Relaxed point defects in TiSe4Li3Tl (Pnma)

Each is one defect in a periodic cell, named by the atoms that it adds and removes. Nearby atoms may have rearranged, and its site needn't be the most stable one. Unless it was free, the lattice is the bulk crystal's, which may come from another functional.

One Se vacancy (Li24Se31Ti8Tl8, charge +2), relaxed in r2SCAN+rVV10:
71
Lattice="0 8.5449 -7.6889 0 8.5449 7.6889 14.059 0 0" pbc="T T T"
Li 11.491 8.664 -6.614
Se 6.043 10.744 -5.452
Se 5.759 6.367 -5.405
Se 9.362 8.701 -5.351
Li 8.29 6.407 -4.853
Li 5.011 8.636 -4.785
Ti 8.313 10.704 -4.615
Tl 14.048 4.271 -3.836
Tl 13.946 12.86 -3.688
Tl 0.066 8.543 -3.605
Ti 5.745 6.367 -3.015
Li 9.508 4.39 -2.817
Li 9.492 8.45 -2.782
Li 5.763 10.735 -2.788
Li 9.488 12.931 -2.756
Se 4.704 4.364 -2.258
Se 4.693 8.397 -2.311
Se 4.655 12.995 -2.329
Se 8.014 6.407 -2.248
Se 8.297 10.687 -2.242
Se 11.797 8.454 -1.674
Se 11.709 4.458 -1.573
Se 1.005 6.401 -1.569
Se 1.212 2.128 -1.526
Se 1.281 10.657 -1.541
Se 11.67 13.007 -1.475
Se 0.952 14.929 -1.5
Li 12.694 2.152 -1.059
Li 2.536 4.35 -1.052
Li 2.572 8.424 -0.978
Li 12.797 10.75 -0.987
Li 2.554 12.867 -1.021
Ti 12.78 6.435 -0.823
Ti 12.726 15.001 -0.735
Tl 7.122 4.277 -0.018
Tl 7.068 8.547 0.015
Tl 7.049 12.824 0.004
Ti 1.144 2.178 0.801
Ti 1.293 10.626 0.842
Li 11.463 4.264 1.001
Li 11.537 8.701 0.964
Li 1.085 14.498 0.99
Li 1.219 6.422 1.05
Li 11.564 12.759 1.114
Se 12.744 6.435 1.547
Se 13.021 2.207 1.57
Se 2.261 4.052 1.575
Se 2.313 8.635 1.647
Se 13.076 10.7 1.606
Se 2.437 12.561 1.602
Se 12.787 15.017 1.653
Se 5.757 6.42 2.239
Se 6.113 10.678 2.246
Se 9.436 8.672 2.292
Se 9.394 12.698 2.298
Se 9.405 4.142 2.357
Li 4.586 4.217 2.795
Li 8.291 6.418 2.815
Li 4.61 8.679 2.764
Li 4.621 12.664 2.839
Ti 8.375 10.677 3.039
Tl 13.781 8.519 3.694
Ti 5.747 6.431 4.62
Li 9.505 8.422 4.87
Li 5.859 10.691 4.852
Se 7.994 6.419 5.424
Se 4.73 8.46 5.385
Se 8.367 10.679 5.422
Li 2.331 8.386 5.642
Se 11.653 8.421 6.189
Tl 7.116 8.567 7.645

One Se vacancy (Li24Se31Ti8Tl8, charge +1, atomic moments summing to 0.7 μB), loosely relaxed in r2SCAN+rVV10:
71
Lattice="0 8.5449 -7.6889 0 8.5449 7.6889 14.059 0 0" pbc="T T T"
Li 11.523 8.639 -6.603
Se 5.734 6.418 -5.42
Se 9.365 8.689 -5.354
Se 6.058 10.717 -5.436
Li 8.274 6.417 -4.858
Li 4.803 8.669 -4.814
Ti 8.323 10.692 -4.616
Tl 0.008 4.265 -3.812
Tl 14.001 12.805 -3.81
Tl 0.034 8.536 -3.679
Ti 5.733 6.401 -3.029
Li 9.506 4.394 -2.801
Li 9.513 8.447 -2.776
Li 5.777 10.719 -2.798
Li 9.512 12.922 -2.768
Se 4.697 4.397 -2.286
Se 7.997 6.417 -2.255
Se 4.67 8.413 -2.303
Se 4.678 12.984 -2.31
Se 8.303 10.686 -2.24
Se 1.227 2.127 -1.635
Se 11.697 4.438 -1.562
Se 0.989 6.395 -1.559
Se 11.776 8.437 -1.628
Se 1.291 10.649 -1.551
Se 11.678 12.972 -1.485
Se 0.954 14.921 -1.539
Li 2.524 4.363 -1.054
Li 2.521 12.875 -1.055
Li 12.708 2.127 -1.039
Li 2.526 8.41 -0.981
Li 12.819 10.727 -0.998
Ti 12.774 6.413 -0.807
Ti 12.734 14.97 -0.755
Tl 7.082 4.28 -0.002
Tl 7.059 8.553 0.018
Tl 7.041 12.827 -0.003
Ti 1.119 2.308 0.739
Ti 1.306 10.644 0.827
Li 11.536 4.177 1.033
Li 11.564 8.683 0.992
Li 1.145 14.642 0.973
Li 1.24 6.382 1.061
Li 11.575 12.734 1.105
Se 12.965 2.12 1.618
Se 2.374 4.144 1.589
Se 12.748 6.415 1.562
Se 2.326 8.652 1.622
Se 13.092 10.692 1.598
Se 2.426 12.611 1.562
Se 12.795 14.977 1.625
Se 5.787 6.421 2.249
Se 6.092 10.684 2.249
Se 9.394 4.133 2.335
Se 9.423 8.689 2.296
Se 9.386 12.704 2.304
Li 4.573 4.205 2.793
Li 8.313 6.416 2.824
Li 4.585 8.662 2.772
Li 4.598 12.694 2.814
Ti 8.356 10.689 3.046
Tl 13.856 8.523 3.75
Ti 5.759 6.421 4.627
Li 9.5 8.437 4.883
Li 5.824 10.697 4.854
Se 8.012 6.411 5.432
Se 4.736 8.442 5.387
Se 8.338 10.689 5.426
Li 2.361 8.43 5.937
Se 11.648 8.39 6.181
Tl 7.109 8.566 7.666

One Se vacancy (Li24Se31Ti8Tl8, charge -1, atomic moments summing to 1 μB), relaxed in r2SCAN+rVV10:
71
Lattice="0 8.5449 -7.6889 0 8.5449 7.6889 14.059 0 0" pbc="T T T"
Tl 7.041 8.535 -7.676
Li 11.599 8.629 -6.622
Se 2.376 8.692 -6.2
Se 5.775 6.439 -5.422
Se 9.4 8.683 -5.366
Se 6.064 10.679 -5.438
Li 4.533 8.662 -4.915
Li 8.288 6.421 -4.838
Ti 8.325 10.675 -4.625
Tl 14.052 4.326 -3.837
Tl 0.099 8.706 -3.815
Tl 0.084 12.659 -3.813
Ti 5.713 6.446 -3.041
Li 9.503 4.391 -2.775
Li 9.542 8.458 -2.764
Li 5.757 10.679 -2.836
Li 9.541 12.895 -2.766
Se 4.676 4.425 -2.304
Se 4.593 8.436 -2.319
Se 4.599 12.926 -2.316
Se 7.982 6.441 -2.237
Se 8.275 10.677 -2.243
Se 1.27 2.137 -1.632
Se 0.989 6.456 -1.613
Se 11.754 8.468 -1.569
Se 11.744 12.896 -1.556
Se 0.982 14.911 -1.62
Se 11.69 4.429 -1.544
Li 2.467 4.4 -1.096
Li 2.359 8.604 -1.101
Li 2.359 12.771 -1.107
Li 12.783 2.138 -1.045
Li 13.023 10.685 -1.028
Ti 12.775 6.44 -0.816
Ti 12.769 14.929 -0.809
Tl 7.032 4.274 0.004
Tl 6.974 8.558 0.01
Tl 6.978 12.803 0.016
Ti 1.304 2.136 0.744
Li 1.265 6.397 0.995
Li 11.557 8.65 1.024
Li 11.561 12.72 1.032
Li 1.26 14.972 0.988
Li 11.605 4.193 1.06
Ti 1.325 10.687 1.226
Se 13.09 2.136 1.543
Se 2.373 4.127 1.494
Se 2.458 8.599 1.468
Se 2.464 12.774 1.459
Se 12.806 6.414 1.576
Se 13.001 10.683 1.555
Se 12.806 14.955 1.586
Se 9.404 4.119 2.319
Se 5.771 6.377 2.271
Se 9.367 8.667 2.313
Se 6.062 10.681 2.289
Se 9.366 12.686 2.311
Li 4.531 4.153 2.778
Li 8.287 6.38 2.848
Li 4.574 8.626 2.791
Li 4.573 12.738 2.792
Ti 8.33 10.677 3.066
Tl 14.026 8.495 3.852
Ti 5.709 6.37 4.648
Li 9.497 8.417 4.919
Li 5.77 10.682 4.88
Se 7.977 6.368 5.446
Se 4.681 8.39 5.384
Se 8.303 10.679 5.444
Se 11.679 8.396 6.153
Li 2.466 8.417 6.585

One Ti vacancy (Li24Se32Ti7Tl8, charge -4), loosely relaxed in r2SCAN+rVV10:
71
Lattice="0 8.5449 -7.6889 0 8.5449 7.6889 14.059 0 0" pbc="T T T"
Tl 6.768 8.553 -7.568
Li 11.562 8.757 -6.664
Se 2.552 8.355 -6.169
Se 5.857 6.347 -5.353
Se 9.276 8.677 -5.376
Se 5.973 10.681 -5.32
Li 8.344 6.368 -4.757
Li 4.468 8.553 -4.824
Ti 8.253 10.682 -4.602
Tl 0.326 8.734 -4.389
Ti 5.765 6.362 -2.989
Li 9.518 8.445 -2.773
Li 5.703 10.683 -2.761
Li 9.517 12.914 -2.773
Li 9.536 4.317 -2.674
Se 4.599 4.436 -2.293
Se 8.028 6.357 -2.156
Se 4.727 8.368 -2.213
Se 8.251 10.681 -2.217
Se 4.721 12.996 -2.214
Se 1.337 10.678 -1.663
Se 11.735 4.342 -1.573
Se 0.917 6.378 -1.613
Se 0.914 14.989 -1.606
Se 11.623 8.415 -1.495
Se 11.625 12.947 -1.5
Li 2.395 8.383 -1.158
Li 12.843 10.681 -1.18
Li 2.388 12.979 -1.159
Li 2.218 4.075 -0.885
Ti 12.727 6.387 -0.853
Li 13.383 2.139 -0.764
Ti 12.724 14.976 -0.85
Tl 7.072 8.526 0.038
Tl 7.06 12.834 0.04
Tl 6.755 4.269 0.124
Ti 1.337 10.679 0.698
Li 11.558 4.067 1.023
Li 1.259 6.42 0.962
Li 1.248 14.93 0.974
Li 11.655 8.623 1.058
Li 11.648 12.736 1.054
Se 2.419 8.696 1.416
Se 2.425 12.659 1.412
Se 2.576 4.449 1.488
Se 12.728 6.349 1.522
Se 13.126 10.682 1.477
Se 12.717 15.012 1.525
Se 12.887 2.142 1.656
Se 9.273 4.144 2.311
Se 5.854 6.481 2.34
Se 6.044 10.678 2.289
Se 9.428 8.718 2.401
Se 9.42 12.641 2.395
Li 4.466 8.627 2.82
Li 4.474 12.74 2.813
Li 4.472 4.27 2.864
Li 8.341 6.45 2.936
Ti 8.296 10.678 3.132
Tl 0.358 4.084 3.287
Tl 0.085 8.584 3.861
Tl 0.092 12.777 3.86
Ti 5.763 6.458 4.705
Li 5.65 10.681 4.883
Li 9.537 8.498 5.02
Se 4.595 8.383 5.405
Se 8.027 6.457 5.538
Se 1.372 10.679 5.472
Se 8.188 10.681 5.506
Se 11.736 8.478 6.119
Li 2.206 8.75 6.834

One Ti vacancy (Li24Se32Ti7Tl8, charge -3, atomic moments summing to 0.6 μB), loosely relaxed in r2SCAN+rVV10:
71
Lattice="0 8.5449 -7.6889 0 8.5449 7.6889 14.059 0 0" pbc="T T T"
Tl 6.852 8.551 -7.584
Li 11.543 8.734 -6.635
Se 2.488 8.316 -6.12
Se 9.291 8.678 -5.357
Se 5.832 6.349 -5.343
Se 5.979 10.681 -5.33
Li 8.33 6.367 -4.758
Li 4.476 8.561 -4.816
Ti 8.257 10.683 -4.592
Tl 0.331 8.736 -4.416
Ti 5.756 6.365 -2.976
Li 9.5 8.439 -2.757
Li 5.72 10.682 -2.757
Li 9.5 12.924 -2.758
Li 9.55 4.323 -2.67
Se 4.601 4.439 -2.249
Se 8.021 6.356 -2.156
Se 4.725 8.376 -2.218
Se 8.259 10.682 -2.211
Se 4.722 12.987 -2.217
Se 1.29 10.68 -1.72
Se 0.932 6.392 -1.645
Se 0.929 14.972 -1.641
Se 11.753 4.31 -1.542
Se 11.637 8.39 -1.521
Se 11.637 12.972 -1.524
Li 2.406 8.405 -1.185
Li 12.807 10.681 -1.178
Li 2.402 12.958 -1.185
Li 2.201 4.096 -0.891
Ti 12.74 6.374 -0.865
Ti 12.736 14.989 -0.865
Li 13.348 2.14 -0.827
Tl 6.842 4.269 0.109
Tl 7.064 8.531 0.063
Tl 7.058 12.83 0.065
Ti 1.319 10.68 0.656
Li 1.247 6.489 0.949
Li 11.641 8.617 1.048
Li 11.635 12.743 1.045
Li 1.234 14.861 0.956
Li 11.542 4.088 1.052
Se 2.424 8.721 1.391
Se 2.429 12.636 1.388
Se 2.504 4.481 1.549
Se 12.75 6.349 1.514
Se 13.121 10.682 1.46
Se 12.741 15.012 1.515
Se 12.93 2.14 1.679
Se 9.288 4.143 2.33
Se 5.828 6.476 2.346
Se 6.047 10.68 2.309
Se 9.43 8.715 2.401
Se 9.424 12.645 2.398
Li 4.457 8.639 2.842
Li 4.463 12.728 2.837
Li 4.48 4.261 2.876
Li 8.326 6.452 2.933
Ti 8.304 10.68 3.136
Tl 0.35 4.08 3.259
Tl 0.086 8.607 3.84
Tl 0.096 12.756 3.837
Ti 5.754 6.456 4.715
Li 5.662 10.681 4.907
Li 9.549 8.495 5.02
Se 4.597 8.381 5.447
Se 8.02 6.459 5.536
Se 1.374 10.68 5.497
Se 8.21 10.682 5.512
Se 11.752 8.509 6.149
Li 2.192 8.727 6.818

One Tl vacancy (Li24Se32Ti8Tl7, charge -1), relaxed in r2SCAN+rVV10:
71
Lattice="0 8.5449 -7.6889 0 8.5449 7.6889 14.059 0 0" pbc="T T T"
Tl 7.016 8.542 -7.681
Li 11.659 8.629 -6.557
Se 2.417 8.665 -6.239
Se 5.774 6.403 -5.43
Se 9.384 8.683 -5.395
Se 6.062 10.676 -5.437
Li 8.3 6.406 -4.858
Li 4.52 8.637 -4.916
Ti 8.327 10.675 -4.644
Tl 0.004 12.733 -3.868
Tl 14.051 4.352 -3.828
Ti 5.732 6.407 -3.053
Li 9.525 4.375 -2.78
Li 9.54 8.442 -2.784
Li 5.757 10.677 -2.839
Li 9.521 12.912 -2.792
Se 4.657 4.415 -2.305
Se 7.996 6.406 -2.26
Se 4.674 8.399 -2.304
Se 8.283 10.68 -2.267
Se 4.667 12.961 -2.315
Se 1.257 2.143 -1.593
Se 0.951 6.427 -1.594
Se 1.288 10.72 -1.577
Se 11.692 12.921 -1.557
Se 0.945 14.949 -1.601
Se 11.692 4.429 -1.536
Se 11.64 8.421 -1.456
Li 2.426 4.391 -1.058
Li 2.396 8.459 -1.15
Li 12.833 10.631 -1.055
Li 12.806 2.155 -0.988
Li 2.462 12.944 -1.044
Ti 12.76 6.443 -0.805
Ti 12.743 14.931 -0.8
Tl 7.028 4.27 -0.004
Tl 7.043 8.543 -0.018
Tl 7.03 12.816 -0.003
Ti 1.298 2.098 0.801
Ti 1.314 10.703 0.787
Li 1.251 6.388 0.982
Li 11.596 12.689 1.029
Li 1.223 15.003 1.045
Li 11.632 4.15 1.057
Li 11.602 8.637 1.084
Se 2.365 4.111 1.531
Se 2.367 8.682 1.503
Se 2.366 12.714 1.543
Se 13.107 2.113 1.587
Se 12.8 6.4 1.589
Se 13.112 10.686 1.587
Se 12.768 14.912 1.562
Se 5.774 6.4 2.243
Se 9.397 4.123 2.296
Se 9.391 8.683 2.328
Se 6.058 10.681 2.251
Se 9.394 12.669 2.306
Li 4.534 4.163 2.772
Li 8.302 6.399 2.828
Li 4.533 8.64 2.756
Li 4.534 12.716 2.783
Ti 8.32 10.679 3.058
Tl 0 8.546 3.839
Ti 5.738 6.407 4.622
Li 9.524 8.446 4.924
Li 5.756 10.686 4.852
Se 7.999 6.404 5.429
Se 4.668 8.401 5.353
Se 8.284 10.685 5.438
Se 11.692 8.407 6.174
Li 2.459 8.451 6.598

One interstitial Se atom (Li24Se33Ti8Tl8, charge -2), loosely relaxed in r2SCAN+rVV10:
73
Lattice="0 8.5449 -7.6889 0 8.5449 7.6889 14.059 0 0" pbc="T T T"
Tl 7.008 8.542 -7.586
Li 11.557 8.622 -6.561
Se 2.322 8.683 -6.19
Se 6.149 10.803 -5.473
Se 5.581 6.403 -5.423
Se 9.368 8.651 -5.332
Li 4.633 8.732 -5.136
Li 8.048 6.407 -4.821
Ti 8.384 10.72 -4.638
Tl 0.049 4.239 -3.784
Tl 0.047 8.564 -3.785
Tl 14.021 12.774 -3.846
Ti 5.396 6.409 -2.878
Li 5.843 10.805 -2.911
Se 4.552 4.074 -2.703
Li 9.389 4.414 -2.726
Li 9.385 8.4 -2.721
Se 4.548 8.738 -2.709
Li 9.521 12.916 -2.744
Se 7.788 6.405 -2.309
Se 8.316 10.713 -2.263
Se 4.659 12.95 -2.223
Se 0.929 6.401 -1.66
Se 1.251 2.185 -1.566
Se 1.254 10.617 -1.564
Se 0.95 14.947 -1.597
Se 11.663 4.413 -1.538
Se 11.663 8.388 -1.539
Se 11.689 12.951 -1.466
Li 2.432 12.875 -1.077
Li 12.776 2.143 -0.995
Li 2.785 4.457 -0.983
Li 2.784 8.35 -0.983
Li 12.78 10.658 -0.997
Ti 12.769 6.401 -0.811
Ti 12.765 14.945 -0.749
Se 4.424 6.408 -0.436
Tl 6.653 4.363 -0.165
Tl 6.661 8.444 -0.164
Tl 7.006 12.808 0.099
Ti 1.263 2.142 0.804
Ti 1.265 10.661 0.805
Li 1.473 6.401 0.909
Li 1.287 14.945 1.005
Li 11.598 4.204 1.068
Li 11.6 8.6 1.066
Li 11.559 12.723 1.126
Se 2.326 12.663 1.497
Se 13.05 2.133 1.596
Se 12.913 6.402 1.565
Se 13.053 10.67 1.593
Se 12.825 14.946 1.628
Se 2.325 4.07 1.683
Se 2.32 8.733 1.684
Se 6.149 10.55 2.216
Se 9.367 12.71 2.35
Se 9.475 4.172 2.368
Se 9.478 8.636 2.368
Se 5.911 6.408 2.517
Li 4.634 12.62 2.558
Li 4.577 4.239 2.855
Li 4.573 8.578 2.852
Li 8.38 6.405 2.955
Ti 8.389 10.637 3.047
Tl 14.02 8.573 3.845
Ti 5.786 6.409 4.834
Li 5.851 10.551 4.78
Li 9.521 8.441 4.946
Se 8.323 10.648 5.426
Se 4.659 8.411 5.47
Se 8.071 6.406 5.596
Se 11.688 8.395 6.225
Li 2.431 8.474 6.614

One interstitial Se atom (Li24Se33Ti8Tl8, charge -1, atomic moments summing to 0.6 μB), loosely relaxed in r2SCAN+rVV10:
73
Lattice="0 8.5449 -7.6889 0 8.5449 7.6889 14.059 0 0" pbc="T T T"
Tl 7.021 8.552 -7.593
Li 11.562 8.621 -6.608
Se 2.324 8.674 -6.144
Se 6.134 10.819 -5.486
Se 5.642 6.433 -5.4
Se 9.38 8.692 -5.367
Li 4.616 8.757 -5.05
Li 8.138 6.425 -4.845
Ti 8.376 10.733 -4.637
Tl 14.053 8.544 -3.804
Tl 14.023 12.775 -3.835
Ti 5.544 6.506 -2.909
Li 5.86 10.869 -2.91
Li 9.429 4.424 -2.765
Li 9.456 8.446 -2.771
Li 9.52 12.935 -2.736
Se 4.592 4.172 -2.604
Se 4.65 8.76 -2.573
Se 7.9 6.47 -2.308
Se 8.322 10.714 -2.257
Se 4.633 12.973 -2.236
Se 1.234 2.141 -1.563
Se 0.91 6.377 -1.645
Se 1.26 10.604 -1.585
Se 0.961 14.929 -1.576
Se 11.647 4.404 -1.53
Se 11.662 8.391 -1.536
Se 11.696 12.935 -1.484
Li 2.709 8.288 -1.061
Li 2.424 12.862 -1.059
Li 12.763 2.134 -1.003
Li 2.569 4.369 -1.026
Li 12.79 10.65 -1.007
Ti 12.738 6.395 -0.807
Ti 12.765 14.932 -0.762
Se 4.52 6.117 -0.591
Tl 6.799 8.504 -0.054
Tl 7.011 4.374 -0.045
Tl 6.995 12.811 0.078
Ti 1.252 2.119 0.814
Ti 1.28 10.611 0.781
Li 1.317 6.377 0.948
Li 1.27 14.931 1.031
Li 11.582 4.182 1.069
Li 11.559 8.609 1.065
Li 11.567 12.693 1.102
Se 2.306 12.625 1.518
Se 13.042 2.122 1.599
Se 2.296 4.08 1.642
Se 12.837 6.398 1.572
Se 2.377 8.648 1.567
Se 13.076 10.629 1.584
Se 12.798 14.936 1.615
Se 9.395 8.651 2.321
Se 6.082 10.628 2.303
Se 9.366 12.698 2.33
Se 9.451 4.195 2.366
Se 5.828 6.454 2.47
Li 4.571 12.712 2.581
Li 4.534 4.248 2.827
Li 8.314 6.416 2.943
Li 4.529 8.64 2.899
Ti 8.355 10.66 3.062
Tl 0.013 8.524 3.844
Tl 14.04 12.766 3.873
Ti 5.75 6.432 4.809
Li 9.527 8.426 4.917
Li 5.874 10.57 4.895
Se 8.363 10.655 5.44
Se 4.646 8.431 5.499
Se 8.034 6.411 5.567
Se 11.707 8.381 6.175
Li 2.428 8.445 6.654

One interstitial Ti atom (Li24Se32Ti9Tl8, charge +4), loosely relaxed in r2SCAN+rVV10:
73
Lattice="0 8.5449 -7.6889 0 8.5449 7.6889 14.059 0 0" pbc="T T T"
Li 11.556 8.675 -6.585
Se 2.384 8.773 -6.142
Se 6.096 10.6 -5.36
Se 9.387 8.615 -5.33
Se 5.687 6.406 -5.142
Li 4.546 8.651 -4.928
Li 8.268 6.405 -4.718
Ti 8.37 10.613 -4.554
Tl 14.017 8.562 -4.003
Tl 13.898 12.928 -3.709
Ti 5.827 6.406 -2.795
Li 5.86 10.858 -2.754
Li 9.591 4.387 -2.729
Li 9.591 8.421 -2.727
Li 9.482 12.945 -2.747
Se 4.556 13.01 -2.501
Se 8.338 10.679 -2.173
Se 8.063 6.405 -2.084
Se 4.674 4.612 -1.67
Se 4.67 8.196 -1.674
Se 1.198 1.942 -1.64
Se 11.818 4.427 -1.583
Se 11.823 8.373 -1.59
Se 1.205 10.864 -1.645
Li 2.218 4.147 -1.532
Li 2.21 8.651 -1.537
Se 11.673 12.966 -1.501
Se 0.935 14.95 -1.512
Se 1.204 6.398 -1.439
Li 12.757 2.104 -1.02
Li 12.761 10.698 -1.028
Li 2.52 12.994 -1.034
Ti 12.84 6.401 -0.781
Ti 12.738 14.947 -0.709
Ti 3.618 6.403 -0.015
Tl 7.075 12.926 0.042
Tl 7.073 16.978 0.047
Tl 7.329 4.123 0.135
Tl 7.324 8.686 0.131
Ti 1.333 2.179 0.706
Ti 1.334 10.627 0.7
Li 11.565 4.124 0.983
Li 11.563 8.679 0.976
Li 11.556 12.671 1.101
Li 1.262 14.95 1.087
Se 2.497 4.348 1.18
Se 2.493 8.456 1.178
Li 0.975 6.399 1.332
Se 2.379 12.577 1.546
Se 13.192 2.174 1.582
Se 12.598 6.403 1.571
Se 13.195 10.625 1.575
Se 12.772 14.946 1.663
Se 5.48 6.403 1.816
Se 6.096 10.757 2.32
Se 9.483 4.033 2.372
Se 9.485 8.778 2.371
Se 9.388 12.741 2.357
Li 4.517 4.008 2.645
Li 4.52 8.798 2.634
Li 8.53 6.406 2.668
Li 4.548 12.706 2.738
Ti 8.369 10.743 3.131
Tl 14.011 12.78 3.686
Tl 13.893 8.423 3.978
Ti 5.598 6.408 4.367
Li 9.479 8.414 4.941
Li 5.855 10.505 4.928
Se 7.831 6.407 5.15
Se 4.552 8.351 5.18
Se 8.332 10.675 5.512
Se 11.67 8.382 6.189
Li 2.522 8.361 6.655

One interstitial Ti atom (Li24Se32Ti9Tl8, charge +3, atomic moments summing to 0.9 μB), relaxed in r2SCAN+rVV10:
73
Lattice="0 8.5449 -7.6889 0 8.5449 7.6889 14.059 0 0" pbc="T T T"
Li 11.567 8.666 -6.585
Se 2.4 8.75 -6.15
Se 9.385 8.624 -5.329
Se 6.082 10.585 -5.349
Se 5.709 6.404 -5.161
Li 4.523 8.63 -4.854
Li 8.272 6.405 -4.716
Ti 8.357 10.624 -4.561
Tl 14.043 8.553 -3.985
Ti 5.804 6.404 -2.792
Li 9.582 4.38 -2.729
Li 9.581 8.429 -2.727
Li 5.824 10.777 -2.732
Li 9.486 12.947 -2.75
Se 4.584 12.999 -2.478
Se 8.332 10.692 -2.178
Se 8.063 6.404 -2.083
Se 4.658 4.536 -1.783
Se 4.656 8.271 -1.783
Se 1.182 1.949 -1.635
Se 11.811 4.422 -1.581
Se 11.815 8.379 -1.589
Se 1.187 10.856 -1.642
Se 1.2 6.4 -1.513
Se 11.672 12.965 -1.505
Se 0.947 14.951 -1.532
Li 2.215 4.139 -1.424
Li 2.212 8.663 -1.428
Li 2.51 12.984 -1.052
Li 12.757 2.098 -1.006
Li 12.759 10.703 -1.016
Ti 12.859 6.4 -0.809
Ti 12.747 14.947 -0.729
Ti 3.719 6.403 -0.097
Tl 7.045 12.919 0.047
Tl 7.305 4.112 0.115
Tl 7.301 8.696 0.117
Tl 7.041 16.986 0.05
Ti 1.339 2.175 0.724
Ti 1.34 10.632 0.718
Li 11.581 4.135 0.997
Li 11.58 8.669 0.989
Li 11.567 12.681 1.1
Li 1.27 14.949 1.066
Se 2.457 4.319 1.227
Li 1.041 6.404 1.231
Se 2.457 8.489 1.223
Se 2.397 12.602 1.537
Se 13.171 2.161 1.591
Se 12.65 6.404 1.555
Se 13.172 10.64 1.581
Se 12.782 14.946 1.653
Se 5.526 6.404 1.843
Se 6.084 10.77 2.335
Se 9.474 4.054 2.371
Se 9.478 8.758 2.371
Se 9.386 12.731 2.359
Li 4.504 4.015 2.647
Li 4.505 8.795 2.642
Li 8.457 6.406 2.671
Li 4.524 12.724 2.822
Ti 8.358 10.73 3.125
Tl 14.037 12.784 3.705
Tl 13.936 4.372 3.925
Tl 13.928 8.436 3.924
Ti 5.615 6.407 4.376
Li 9.486 8.41 4.939
Li 5.822 10.58 4.954
Se 7.849 6.407 5.186
Se 4.58 8.359 5.206
Se 8.331 10.663 5.506
Se 11.67 8.385 6.186
Li 2.511 8.371 6.639

One interstitial Tl atom (Li24Se32Ti8Tl9, charge +3), loosely relaxed in r2SCAN+rVV10:
73
Lattice="0 8.5449 -7.6889 0 8.5449 7.6889 14.059 0 0" pbc="T T T"
Li 11.776 8.514 -6.374
Se 2.341 8.7 -6.168
Se 9.351 8.739 -5.559
Se 5.699 6.408 -5.488
Se 6.016 10.703 -5.51
Li 8.219 6.351 -4.969
Li 4.494 8.674 -4.922
Ti 8.23 10.706 -4.691
Tl 0.107 8.548 -3.762
Tl 0.106 12.805 -3.754
Ti 5.704 6.456 -3.109
Li 5.714 10.683 -2.861
Li 9.461 4.46 -2.793
Li 9.53 8.469 -2.775
Li 9.54 12.904 -2.784
Se 4.645 4.461 -2.35
Se 7.987 6.482 -2.335
Se 4.631 8.425 -2.33
Se 8.277 10.683 -2.343
Se 4.632 12.939 -2.294
Se 1.368 2.143 -1.617
Se 0.928 6.394 -1.588
Se 11.712 8.351 -1.567
Se 11.716 12.975 -1.555
Se 0.923 14.956 -1.572
Se 11.641 4.273 -1.465
Se 1.272 10.68 -1.532
Li 12.984 2.104 -1.075
Li 2.493 4.406 -1.062
Li 2.484 8.436 -1.002
Li 12.793 10.664 -1.033
Li 2.472 12.929 -0.989
Ti 12.753 6.378 -0.768
Ti 12.747 14.949 -0.746
Tl 10.118 2.144 -0.012
Tl 6.773 4.456 -0.042
Tl 6.981 8.57 -0.027
Tl 6.983 12.765 -0.027
Tl 6.774 16.96 -0.046
Ti 1.306 2.148 0.769
Ti 1.257 10.675 0.842
Li 1.282 6.405 1.03
Li 11.523 8.662 1.03
Li 11.532 12.665 1.034
Li 1.276 14.963 1.049
Li 11.766 4.28 1.321
Se 2.347 4.134 1.524
Se 13.069 2.132 1.61
Se 12.828 6.495 1.596
Se 2.298 8.68 1.62
Se 13.04 10.662 1.605
Se 12.822 14.836 1.621
Se 2.277 12.677 1.65
Se 9.356 4.131 2.166
Se 5.686 6.422 2.249
Se 9.385 8.692 2.347
Se 6.093 10.677 2.342
Se 9.385 12.651 2.331
Li 4.481 4.166 2.805
Li 8.204 6.46 2.766
Li 4.519 8.664 2.778
Li 4.525 12.706 2.754
Ti 8.352 10.675 3.102
Tl 14.034 8.588 3.823
Tl 14.018 12.734 3.829
Ti 5.695 6.376 4.625
Li 9.463 8.35 4.922
Li 5.62 10.686 4.914
Se 7.977 6.339 5.4
Se 4.631 8.38 5.376
Se 8.184 10.7 5.564
Se 11.635 8.493 6.256
Li 2.468 8.415 6.633
